Relaxed crystal structures

GdNi7O12 (Im-3), relaxed in r2SCAN+U:
{"group": "Im-3", "cell": {"a": 7.204}, "sites": [["Gd", "2a", 0, 0, 0], ["Ni", "6b", 0, 0.5, 0.5], ["Ni", "8c", 0.25, 0.25, 0.25], ["O", "24g", 0, 0.1752, 0.3085]]}
